Cubic Na3ZnYSe4 from first principles

This crystal was modelled from Na3CaYSe4 (P-43m; itself a randomly generated crystal) by replacing Ca by Zn.

PBE: plane-wave DFT (VASP), gave the structure
HSE06@PBE: hybrid DFT (GPAW), at the PBE geometry
PET-OMat-S: machine-learned potential, relaxed for itself
r2SCAN: meta-GGA DFT (VASP), relaxed for itself

Computing times, on virtual CPUs of a shared server
Method | k-points | One run
PBE (VASP) | 4×4×4 | not given
r2SCAN (VASP) | 4×4×4 | not given
HSE06@PBE (GPAW) | 2×2×2 | 51 s on 2 CPUs
PET-OMat-S | n/a | under 1 s on 1 CPU
One run is the wall time to compute the 9-atom cell from scratch, at fixed geometry with those k-points, plus any analysis of its bands, orbitals and charges, which differs between methods.

A machine-learned potential finds that this structure, once disturbed, distorts and gains at least 218 meV per atom.

Cubic, P-43m (No. 215), with a = 6.352 Å
Na 3d (0, 0, 1/2)
Zn 1a (0, 0, 0)
Se 4e (0.245, 0.245, 0.245)
Y 1b (1/2, 1/2, 1/2)

Y has 4 Se at 2.81 Å.

At 0 K, PBE finds no imaginary vibration at the zone centre, though PET-OMat-S finds almost no stiffness against one strain.

Property | PBE | HSE06@PBE | PET-OMat-S | r2SCAN
Band gap (eV) | 1.40 | 2.31 | n/a | 2.06
Formation energy (eV/atom) | −0.970 | n/a | −0.978 | −1.175
Volume per atom (Å³) | 28.48 | n/a | 28.52 | 27.65
Harmonic-mean electron mass (m_e) | 0.568 | n/a | n/a | 0.706
Highest TO phonon at Γ (cm⁻¹) | 253 | n/a | 251 | n/a

In PBE the gap is indirect; the valence edge is mainly Se p.